Relaxed crystal structures

CeIr2B2 (Fddd), relaxed in r2SCAN:
{"group": "Fddd", "origin": 2, "cell": {"a": 6.07, "b": 9.384, "c": 10.575}, "sites": [["Ce", "8a", 0.125, 0.125, 0.125], ["Ir", "16g", 0.125, 0.125, 0.4943], ["B", "16f", 0.125, 0.4463, 0.125]]}

CeRu2B2 (Fddd), relaxed in r2SCAN:
{"group": "Fddd", "origin": 2, "cell": {"a": 6.518, "b": 8.995, "c": 10.018}, "sites": [["Ce", "8a", 0.125, 0.125, 0.125], ["Ru", "16g", 0.125, 0.125, 0.4876], ["B", "16f", 0.125, 0.4432, 0.125]]}

CeRu2B2 (I4/mmm), relaxed in r2SCAN:
{"group": "I4/mmm", "cell": {"a": 4.011, "c": 9.59}, "sites": [["Ce", "2a", 0, 0, 0], ["Ru", "4d", 0, 0.5, 0.25], ["B", "4e", 0, 0, 0.3181]]}

CeBC (Cmcm), relaxed in r2SCAN:
{"group": "Cmcm", "cell": {"a": 3.822, "b": 12.492, "c": 3.422}, "sites": [["Ce", "4c", 0, 0.1428, 0.25], ["B", "4c", 0, 0.4627, 0.25], ["C", "4c", 0, 0.3404, 0.25]]}

CeBC (C2/m), relaxed in r2SCAN:
{"group": "C2/m", "cell": {"a": 12.548, "b": 3.736, "c": 3.694, "beta": 86.51}, "sites": [["Ce", "4i", 0.1425, 0, 0.2821], ["B", "4i", 0.4522, 0, 0.1544], ["C", "4i", 0.3355, 0, 0.2304]]}

Ce2Ru5B4 (Fmmm), no spin, relaxed in r2SCAN:
{"group": "Fmmm", "cell": {"a": 5.515, "b": 9.522, "c": 11.548}, "sites": [["Ce", "8i", 0, 0, 0.1374], ["Ru", "4b", 0.5, 0, 0], ["Ru", "8e", 0.25, 0.25, 0], ["Ru", "8f", 0.25, 0.25, 0.25], ["B", "16m", 0, 0.336, 0.131]]}
